Relaxed surfaces of PtSn3Ca24O32 (Pm-3m)

Miller indices refer to the conventional cell with roughly a = 9.5 Å. A slab's termination, or an adsorbate's site, needn't be the most stable one. Unless it was free, the lattice is the bulk crystal's, which may come from another functional.

A (100) slab (48 Ca, 64 O, 2 Pt and 6 Sn atoms), relaxed in r2SCAN with the first 60 atoms held:
120
Lattice="9.5017 0 0 0 9.5017 0 0 0 31.919" pbc="T T F"
O 0 0 12.238
O 4.751 4.751 12.256
Ca 2.362 0 12.518
Ca 7.14 0 12.518
Ca 0 2.362 12.518
O 2.372 2.372 12.528
Ca 4.751 2.373 12.53
O 7.13 2.372 12.528
Ca 2.373 4.751 12.53
Ca 7.128 4.751 12.53
Ca 0 7.14 12.518
O 2.372 7.13 12.528
Ca 4.751 7.128 12.53
O 7.13 7.13 12.528
O 4.751 0 12.803
O 0 4.751 12.803
O 2.646 0 14.907
Sn 4.751 0 14.907
O 6.855 0 14.907
O 4.751 2.099 14.907
Ca 2.373 2.373 14.907
Ca 7.128 2.373 14.907
O 0 2.646 14.907
Sn 0 4.751 14.907
O 2.099 4.751 14.907
O 7.402 4.751 14.907
O 0 6.855 14.907
Ca 2.373 7.128 14.907
Ca 7.128 7.128 14.907
O 4.751 7.402 14.907
O 4.751 0 17.012
O 0 4.751 17.012
Ca 2.362 0 17.297
Ca 7.14 0 17.297
Ca 0 2.362 17.297
O 2.372 2.372 17.286
Ca 4.751 2.373 17.285
O 7.13 2.372 17.286
Ca 2.373 4.751 17.285
Ca 7.128 4.751 17.285
Ca 0 7.14 17.297
O 2.372 7.13 17.286
Ca 4.751 7.128 17.285
O 7.13 7.13 17.286
O 0 0 17.576
O 4.751 4.751 17.559
Pt 0 0 19.658
O 2.082 0 19.658
O 7.42 0 19.658
O 0 2.082 19.658
Ca 2.362 2.362 19.658
Ca 7.14 2.362 19.658
O 4.751 2.646 19.658
O 2.646 4.751 19.658
Sn 4.751 4.751 19.658
O 6.855 4.751 19.658
O 4.751 6.855 19.658
Ca 2.362 7.14 19.658
Ca 7.14 7.14 19.658
O 0 7.42 19.658
O 4.751 0 7.604
O 0 4.751 7.604
Ca 4.751 2.299 7.839
Ca 2.299 4.751 7.839
Ca 7.203 4.751 7.839
Ca 4.751 7.203 7.839
Ca 2.431 0 7.866
Ca 7.071 0 7.866
Ca 0 2.431 7.866
O 2.371 2.371 7.863
O 7.131 2.371 7.863
Ca 0 7.071 7.866
O 2.371 7.131 7.863
O 7.131 7.131 7.863
O 0 0 8.03
O 4.751 4.751 7.996
Pt 0 0 10.145
Sn 4.751 4.751 10.131
O 2.078 0 10.161
O 7.423 0 10.161
O 0 2.078 10.161
Ca 2.364 2.364 10.166
Ca 7.138 2.364 10.166
O 4.751 2.653 10.152
O 2.653 4.751 10.152
O 6.849 4.751 10.152
O 4.751 6.849 10.152
Ca 2.364 7.138 10.166
Ca 7.138 7.138 10.166
O 0 7.423 10.161
O 0 0 21.737
O 4.751 4.751 21.755
Ca 2.351 0 22.017
Ca 7.151 0 22.017
Ca 0 2.351 22.017
Ca 4.751 2.385 22.029
Ca 2.385 4.751 22.029
Ca 7.117 4.751 22.029
Ca 4.751 7.117 22.029
Ca 0 7.151 22.017
O 2.373 2.373 22.078
O 7.129 2.373 22.078
O 2.373 7.129 22.078
O 7.129 7.129 22.078
O 4.751 0 22.151
O 0 4.751 22.151
Sn 4.751 0 24.207
Sn 0 4.751 24.207
O 2.709 0 24.368
O 6.793 0 24.368
O 4.751 2.037 24.378
O 0 2.709 24.368
O 2.037 4.751 24.378
O 7.465 4.751 24.378
O 0 6.793 24.368
O 4.751 7.465 24.378
Ca 2.373 2.373 24.486
Ca 7.129 2.373 24.486
Ca 2.373 7.129 24.486
Ca 7.129 7.129 24.486

A (110) slab (48 Ca, 64 O, 2 Pt and 6 Sn atoms), relaxed in r2SCAN:
120
Lattice="9.5017 0 0 0 13.4375 0 0 0 28.4575" pbc="T T F"
O 2.841 3.217 7.486
O 6.661 3.217 7.486
Ca 0 6.8 7.638
Ca 4.751 6.841 7.621
O 2.338 6.807 7.67
O 7.164 6.807 7.67
Sn 4.751 3.228 7.818
O 4.751 4.917 8.947
Ca 2.339 5.049 9.05
Ca 7.163 5.049 9.05
Ca 2.306 1.741 9.196
Ca 7.195 1.741 9.196
O 4.751 1.833 9.232
O 4.751 8.327 9.18
O 4.751 11.573 9.203
Ca 2.468 8.265 9.317
Ca 7.034 8.265 9.317
Ca 2.6 11.827 9.327
Ca 6.902 11.827 9.327
O 0 5.256 9.354
O 0 8.215 9.391
O 0 11.91 9.39
O 0 1.589 9.456
O 2.121 0.021 10.81
O 7.38 0.021 10.81
O 2.371 3.37 10.83
O 7.131 3.37 10.83
Ca 4.751 9.994 10.788
Ca 0 10.092 10.81
O 2.371 10.103 10.831
O 7.131 10.103 10.831
Sn 0 13.428 10.786
Ca 0 3.409 10.899
Ca 4.751 3.392 10.947
Pt 0 6.719 10.868
O 2.071 6.693 10.896
O 7.43 6.693 10.896
O 0 1.468 12.342
O 0 5.267 12.347
O 0 8.181 12.332
O 0 11.974 12.337
Ca 2.369 1.678 12.531
Ca 7.133 1.678 12.531
Ca 2.365 5.06 12.525
Ca 7.136 5.06 12.525
Ca 2.355 8.4 12.562
Ca 7.147 8.4 12.562
Ca 2.376 11.752 12.559
Ca 7.126 11.752 12.559
O 4.751 1.896 12.751
O 4.751 4.861 12.757
O 4.751 8.578 12.764
O 4.751 11.558 12.754
Ca 0 0.003 14.216
O 2.371 0.007 14.22
Ca 4.751 0.005 14.219
O 7.131 0.007 14.22
O 2.633 3.361 14.223
Sn 4.751 3.363 14.246
O 6.869 3.361 14.223
Ca 0 6.722 14.241
O 2.371 6.726 14.237
Ca 4.751 6.723 14.239
O 7.131 6.726 14.237
O 2.633 10.08 14.235
Sn 4.751 10.082 14.212
O 6.869 10.08 14.235
O 4.751 1.859 15.694
O 4.751 4.839 15.703
O 4.751 8.614 15.707
O 4.751 11.579 15.7
Ca 2.355 1.681 15.895
Ca 7.147 1.681 15.895
Ca 2.376 5.033 15.898
Ca 7.126 5.033 15.898
Ca 2.369 8.397 15.926
Ca 7.133 8.397 15.926
Ca 2.365 11.779 15.932
Ca 7.136 11.779 15.932
O 0 1.462 16.125
O 0 5.255 16.121
O 0 8.187 16.116
O 0 11.986 16.11
Ca 4.751 10.111 17.511
Pt 0 0.001 17.59
Ca 0 3.374 17.648
O 2.371 3.384 17.627
O 7.131 3.384 17.627
O 2.121 6.74 17.648
O 7.38 6.74 17.648
Ca 0 10.128 17.559
O 2.371 10.089 17.628
O 7.131 10.089 17.628
O 2.071 13.412 17.562
O 7.43 13.412 17.562
Ca 4.751 3.275 17.669
Sn 0 6.71 17.671
O 0 8.307 19.002
O 0 1.496 19.067
Ca 2.468 1.547 19.141
Ca 7.034 1.547 19.141
Ca 2.6 5.108 19.131
Ca 6.902 5.108 19.131
O 0 5.191 19.067
O 0 11.975 19.104
O 4.751 8.552 19.225
O 4.751 1.608 19.277
O 4.751 4.854 19.254
Ca 2.306 8.459 19.262
Ca 7.195 8.459 19.262
Ca 2.339 11.767 19.408
Ca 7.163 11.767 19.408
O 4.751 11.636 19.51
Sn 4.751 9.947 20.64
Ca 0 0.081 20.82
O 2.338 0.088 20.788
Ca 4.751 0.122 20.836
O 7.164 0.088 20.788
O 2.841 9.936 20.972
O 6.661 9.936 20.972

A (100) slab (48 Ca, 64 O, 2 Pt and 6 Sn atoms), relaxed in r2SCAN with the first 60 atoms held:
120
Lattice="9.5017 0 0 0 9.5017 0 0 0 31.9414" pbc="T T F"
O 2.646 0 12.261
Sn 4.751 0 12.261
O 6.855 0 12.261
O 4.751 2.099 12.261
Ca 2.373 2.373 12.261
Ca 7.128 2.373 12.261
O 0 2.646 12.261
Sn 0 4.751 12.261
O 2.099 4.751 12.261
O 7.402 4.751 12.261
O 0 6.855 12.261
Ca 2.373 7.128 12.261
Ca 7.128 7.128 12.261
O 4.751 7.402 12.261
O 4.751 0 14.365
O 0 4.751 14.365
O 2.372 2.372 14.64
Ca 4.751 2.373 14.638
O 7.13 2.372 14.64
Ca 2.373 4.751 14.638
Ca 7.128 4.751 14.638
O 2.372 7.13 14.64
Ca 4.751 7.128 14.638
O 7.13 7.13 14.64
Ca 2.362 0 14.65
Ca 7.14 0 14.65
Ca 0 2.362 14.65
Ca 0 7.14 14.65
O 0 0 14.93
O 4.751 4.751 14.912
Pt 0 0 17.012
O 2.082 0 17.012
O 7.42 0 17.012
O 0 2.082 17.012
Ca 2.362 2.362 17.012
Ca 7.14 2.362 17.012
O 4.751 2.646 17.012
O 2.646 4.751 17.012
Sn 4.751 4.751 17.012
O 6.855 4.751 17.012
O 4.751 6.855 17.012
Ca 2.362 7.14 17.012
Ca 7.14 7.14 17.012
O 0 7.42 17.012
O 0 0 19.094
O 4.751 4.751 19.111
Ca 2.362 0 19.373
Ca 7.14 0 19.373
Ca 0 2.362 19.373
O 2.372 2.372 19.384
Ca 4.751 2.373 19.385
O 7.13 2.372 19.384
Ca 2.373 4.751 19.385
Ca 7.128 4.751 19.385
Ca 0 7.14 19.373
O 2.372 7.13 19.384
Ca 4.751 7.128 19.385
O 7.13 7.13 19.384
O 4.751 0 19.658
O 0 4.751 19.658
Ca 2.352 2.352 7.435
Ca 7.15 2.352 7.435
Ca 2.352 7.15 7.435
Ca 7.15 7.15 7.435
O 4.751 2.708 7.537
O 2.708 4.751 7.537
O 6.793 4.751 7.537
O 4.751 6.793 7.537
O 2.047 0 7.592
O 7.455 0 7.592
O 0 2.047 7.592
O 0 7.455 7.592
Pt 0 0 7.709
Sn 4.751 4.751 7.686
O 0 0 9.679
O 4.751 4.751 9.749
O 2.372 2.372 9.843
O 7.129 2.372 9.843
O 2.372 7.129 9.843
O 7.129 7.129 9.843
Ca 2.406 0 9.866
Ca 7.096 0 9.866
Ca 0 2.406 9.866
Ca 4.751 2.371 9.879
Ca 2.371 4.751 9.879
Ca 7.13 4.751 9.879
Ca 0 7.096 9.866
Ca 4.751 7.13 9.879
O 4.751 0 10.162
O 0 4.751 10.162
O 2.654 0 21.764
Sn 4.751 0 21.783
O 6.848 0 21.764
O 4.751 2.095 21.767
Ca 2.375 2.375 21.755
Ca 7.127 2.375 21.755
O 0 2.654 21.764
Sn 0 4.751 21.783
O 2.095 4.751 21.767
O 7.407 4.751 21.767
O 0 6.848 21.764
Ca 2.375 7.127 21.755
Ca 7.127 7.127 21.755
O 4.751 7.407 21.767
O 4.751 0 23.922
O 0 4.751 23.922
Ca 2.303 0 24.084
Ca 7.199 0 24.084
Ca 0 2.303 24.084
O 2.375 2.375 24.063
Ca 4.751 2.448 24.085
O 7.127 2.375 24.063
Ca 2.448 4.751 24.085
Ca 7.054 4.751 24.085
O 2.375 7.127 24.063
Ca 4.751 7.054 24.085
O 7.127 7.127 24.063
Ca 0 7.199 24.084
O 0 0 24.35
O 4.751 4.751 24.352

A (210) slab (72 Ca, 96 O, 3 Pt and 9 Sn atoms), relaxed in r2SCAN with the first 102 atoms held:
180
Lattice="9.5017 0 0 0 21.2465 0 0 0 29.8873" pbc="T T F"
Ca 2.373 4.251 11.756
Ca 7.128 4.251 11.756
Ca 0 9.555 11.775
O 2.372 9.559 11.762
Ca 4.751 9.56 11.759
O 7.13 9.559 11.762
Ca 2.362 14.885 11.75
Ca 7.14 14.885 11.75
Ca 0 20.166 11.75
O 2.372 20.179 11.755
Ca 4.751 20.182 11.756
O 7.13 20.179 11.755
O 0 4.007 11.878
O 4.751 14.63 11.878
O 4.751 7.315 12.577
O 0 17.928 12.557
Sn 0 2.125 12.819
O 2.099 2.125 12.819
O 7.402 2.125 12.819
Ca 2.362 7.442 12.831
Ca 7.14 7.442 12.831
O 2.646 12.748 12.819
Sn 4.751 12.748 12.819
O 6.855 12.748 12.819
Ca 2.362 18.053 12.807
Ca 7.14 18.053 12.807
O 0 7.567 13.081
O 4.751 18.181 13.061
O 0 0.242 13.76
O 4.751 10.866 13.76
Ca 2.373 -0.002 13.882
Ca 7.128 -0.002 13.882
Ca 0 5.33 13.888
O 2.372 5.317 13.883
Ca 4.751 5.314 13.882
O 7.13 5.317 13.883
Ca 2.362 10.611 13.888
Ca 7.14 10.611 13.888
Ca 0 15.941 13.863
O 2.372 15.937 13.876
Ca 4.751 15.936 13.879
O 7.13 15.937 13.876
O 0 10.361 14.012
O 4.751 21 14.005
O 0 3.066 14.701
O 4.751 13.687 14.697
Ca 2.373 3.188 14.945
Ca 7.128 3.188 14.945
Pt 0 8.499 14.944
O 2.082 8.499 14.944
O 7.42 8.499 14.944
Ca 2.373 13.809 14.942
Ca 7.128 13.809 14.942
O 2.646 19.122 14.944
Sn 4.751 19.122 14.944
O 6.855 19.122 14.944
O 4.751 3.31 15.19
O 0 13.931 15.186
O 0 6.636 15.875
O 4.751 17.244 15.883
Ca 0 1.056 16.025
O 2.372 1.061 16.011
Ca 4.751 1.061 16.009
O 7.13 1.061 16.011
Ca 2.362 6.386 16
Ca 7.14 6.386 16
Ca 0 11.667 16
O 2.372 11.681 16.004
Ca 4.751 11.683 16.005
O 7.13 11.681 16.004
Ca 2.373 16.999 16.005
Ca 7.128 16.999 16.005
O 4.751 6.132 16.127
O 0 16.755 16.127
O 0 9.43 16.806
O 4.751 20.063 16.826
O 2.646 4.249 17.068
Sn 4.751 4.249 17.068
O 6.855 4.249 17.068
Ca 2.362 9.555 17.056
Ca 7.14 9.555 17.056
Sn 0 14.873 17.068
O 2.099 14.873 17.068
O 7.402 14.873 17.068
Ca 2.362 20.19 17.081
Ca 7.14 20.19 17.081
O 4.751 9.682 17.311
O 0 20.315 17.331
O 4.751 2.367 18.009
O 0 12.99 18.009
Ca 2.362 2.112 18.137
Ca 7.14 2.112 18.137
Ca 0 7.442 18.112
O 2.372 7.438 18.126
Ca 4.751 7.437 18.128
O 7.13 7.438 18.126
Ca 2.373 12.746 18.131
Ca 7.128 12.746 18.131
Ca 0 18.078 18.137
O 2.372 18.064 18.132
Ca 4.751 18.062 18.131
O 7.13 18.064 18.132
Ca 0 17.926 7.717
O 2.335 17.889 7.696
Ca 4.751 17.852 7.698
O 7.166 17.889 7.696
O 4.751 15.705 8.382
Ca 2.446 15.847 8.636
Ca 7.055 15.847 8.636
O 0 15.968 8.835
O 4.751 19.03 9.586
O 4.751 8.118 9.726
Ca 2.134 8.16 9.705
Ca 7.367 8.16 9.705
O 2.369 13.795 9.722
Ca 4.751 13.824 9.67
O 7.133 13.795 9.722
Ca 2.498 18.924 9.674
Ca 7.004 18.924 9.674
O 0 8.446 9.77
Ca 0 13.774 9.76
O 0 18.85 9.764
O 4.751 0.923 10.719
O 2.689 6.298 10.749
O 6.812 6.298 10.749
O 0 11.706 10.656
O 2.069 16.948 10.72
O 7.432 16.948 10.72
Pt 0 16.97 10.703
Sn 4.751 6.397 10.792
Ca 2.252 11.751 10.794
Ca 7.25 11.751 10.794
Ca 2.556 1.043 10.87
Ca 6.945 1.043 10.87
O 4.751 11.786 10.922
O 0 1.091 10.991
O 4.751 4.538 11.616
O 0 15.135 11.644
O 4.751 12.479 18.249
O 0 1.844 18.252
O 0 15.922 18.887
O 4.751 5.196 18.987
Sn 4.751 10.619 19.081
Pt 0 0 19.197
O 2.709 10.673 19.168
O 6.793 10.673 19.168
Ca 2.304 15.986 19.184
Ca 7.197 15.986 19.184
O 4.751 16.072 19.235
O 2.075 21.238 19.186
O 7.427 21.238 19.186
Ca 2.421 5.31 19.333
Ca 7.081 5.31 19.333
O 0 5.415 19.486
Ca 0 3.137 20.139
O 4.751 8.851 20.114
Ca 4.751 3.119 20.236
O 2.355 3.161 20.154
O 7.146 3.161 20.154
O 0 8.475 20.18
O 0 19.395 20.176
Ca 2.39 8.688 20.3
Ca 7.112 8.688 20.3
Ca 2.346 19.139 20.383
Ca 7.156 19.139 20.383
O 4.751 18.953 20.458
Sn 4.751 16.986 21.008
O 0 1.002 21.07
Sn 0 6.689 21.079
Ca 2.437 1.101 21.217
Ca 7.064 1.101 21.217
O 2.835 16.882 21.275
O 6.667 16.882 21.275
O 1.913 6.622 21.369
O 7.589 6.622 21.369
O 4.751 1.214 21.457
O 2.35 20.38 22.245
O 7.152 20.38 22.245
Ca 0 20.334 22.275
Ca 4.751 20.433 22.297

A (211) slab (72 Ca, 96 O, 3 Pt and 9 Sn atoms), relaxed in r2SCAN with the first 106 atoms held:
180
Lattice="13.4375 0 0 0 16.4575 0 0 0 30.5243" pbc="T T F"
O 1.472 9.77 12.233
O 5.231 9.757 12.242
O 8.207 9.757 12.242
O 11.965 9.77 12.233
Ca 1.67 13.699 12.347
Ca 11.768 13.699 12.347
Ca 1.681 5.488 12.354
Ca 5.049 5.486 12.37
Ca 8.389 5.486 12.37
Ca 11.756 5.488 12.354
Ca 5.038 13.715 12.35
Ca 8.4 13.715 12.35
O 1.875 1.212 12.466
O 4.847 1.215 12.463
O 8.59 1.215 12.463
O 11.563 1.212 12.466
O 0 12.174 13.083
O 6.719 12.184 13.097
Sn 3.359 0 13.323
Ca 6.719 0.002 13.321
Sn 10.078 0 13.323
O 3.365 4.116 13.326
O 10.073 4.116 13.326
Ca 0 8.245 13.311
Ca 6.719 8.213 13.334
O 3.354 12.341 13.32
O 10.083 12.341 13.32
Ca 0 16.455 13.324
O 0 4.274 13.548
O 6.719 4.284 13.562
O 1.871 15.242 14.182
O 4.844 15.245 14.18
O 8.594 15.245 14.18
O 11.566 15.242 14.182
Ca 1.681 2.743 14.295
Ca 11.756 2.743 14.295
Ca 5.049 2.759 14.298
Ca 8.389 2.759 14.298
Ca 1.67 10.972 14.275
Ca 5.038 10.969 14.292
Ca 8.4 10.969 14.292
Ca 11.768 10.972 14.275
O 1.488 6.701 14.403
O 5.246 6.688 14.412
O 8.191 6.688 14.412
O 11.949 6.701 14.403
O 3.359 1.215 15.041
O 10.078 1.215 15.041
O 0 1.369 15.268
O 6.719 1.378 15.262
Sn 0 5.486 15.262
Ca 3.379 5.486 15.262
Pt 6.719 5.486 15.262
Ca 10.058 5.486 15.262
O 0 9.602 15.256
O 6.719 9.594 15.262
Ca 3.357 13.715 15.262
Ca 10.081 13.715 15.262
O 3.359 9.757 15.483
O 10.078 9.757 15.483
O 1.488 4.271 16.121
O 5.246 4.284 16.112
O 8.191 4.284 16.112
O 11.949 4.271 16.121
Ca 1.67 0 16.249
Ca 5.038 0.002 16.233
Ca 8.4 0.002 16.233
Ca 11.768 0 16.249
Ca 1.681 8.229 16.23
Ca 5.049 8.213 16.226
Ca 8.389 8.213 16.226
Ca 11.756 8.229 16.23
O 1.871 12.187 16.343
O 4.844 12.184 16.345
O 8.594 12.184 16.345
O 11.566 12.187 16.343
O 0 6.698 16.976
O 6.719 6.688 16.962
Ca 0 2.727 17.213
Ca 6.719 2.759 17.19
O 3.365 6.855 17.199
O 10.073 6.855 17.199
Ca 0 10.974 17.2
Sn 3.359 10.972 17.202
Ca 6.719 10.969 17.203
Sn 10.078 10.972 17.202
O 3.354 15.088 17.205
O 10.083 15.088 17.205
O 6.719 15.245 17.427
O 0 15.255 17.441
O 1.875 9.76 18.059
O 4.847 9.757 18.061
O 8.59 9.757 18.061
O 11.563 9.76 18.059
Ca 1.681 5.484 18.171
Ca 5.049 5.486 18.154
Ca 8.389 5.486 18.154
Ca 11.756 5.484 18.171
Ca 1.67 13.731 18.177
Ca 5.038 13.715 18.174
Ca 8.4 13.715 18.174
Ca 11.768 13.731 18.177
O 1.472 1.202 18.291
O 5.231 1.215 18.282
O 8.207 1.215 18.282
O 11.965 1.202 18.291
O 0 11.9 7.826
Ca 1.675 10.705 8.647
Ca 11.763 10.705 8.647
Ca 0 13.314 9.357
O 3.17 9.401 9.63
O 10.267 9.401 9.63
O 0 9.584 9.779
O 6.719 9.555 9.813
Ca 5.033 8.273 10.402
Ca 8.405 8.273 10.402
O 1.49 12.158 10.529
O 11.947 12.158 10.529
Ca 1.806 16.368 10.531
Ca 11.632 16.368 10.531
Ca 1.756 8.081 10.595
Ca 11.682 8.081 10.595
O 5.169 12.281 10.738
O 8.269 12.281 10.738
O 0 15.226 11.145
O 3.334 6.376 11.161
O 10.103 6.376 11.161
Sn 6.719 11.03 11.21
Ca 3.469 10.944 11.305
Ca 9.969 10.944 11.305
Pt 0 10.921 11.395
O 0 6.791 11.518
O 6.719 6.763 11.473
Ca 3.456 2.645 11.605
Ca 9.981 2.645 11.605
O 3.244 15.26 11.628
O 10.194 15.26 11.628
O 3.222 12.209 18.889
O 10.215 12.209 18.889
Pt 0 0.034 19.128
O 0 4.192 19.052
O 6.719 4.199 19.118
Ca 3.542 8.147 19.118
Ca 9.896 8.147 19.118
Ca 3.442 0.05 19.225
Ca 9.996 0.05 19.225
O 3.333 4.289 19.231
O 10.104 4.289 19.231
Sn 6.719 16.413 19.269
O 0 12.083 19.49
O 5.179 15.153 19.761
O 8.259 15.153 19.761
Ca 1.88 10.93 19.923
Ca 11.557 10.93 19.923
O 1.476 15.243 19.974
O 11.962 15.243 19.974
O 4.837 6.724 20.125
O 8.6 6.724 20.125
Ca 1.675 2.856 20.168
Ca 11.763 2.856 20.168
O 1.968 6.892 20.158
O 11.469 6.892 20.158
Ca 4.99 2.681 20.4
Ca 8.448 2.681 20.4
O 6.719 1.311 20.747
O 0 1.246 20.787
O 3.149 1.407 20.935
O 10.289 1.407 20.935
Sn 3.356 5.469 20.925
Sn 10.081 5.469 20.925
Ca 6.719 5.623 21.086
Ca 0 5.782 21.089
Ca 0 14.043 21.113
O 1.762 4.577 21.717
O 11.675 4.577 21.717
O 4.865 4.534 21.806
O 8.572 4.534 21.806
Ca 1.677 0.172 21.979
Ca 11.761 0.172 21.979
O 0 15.366 22.712
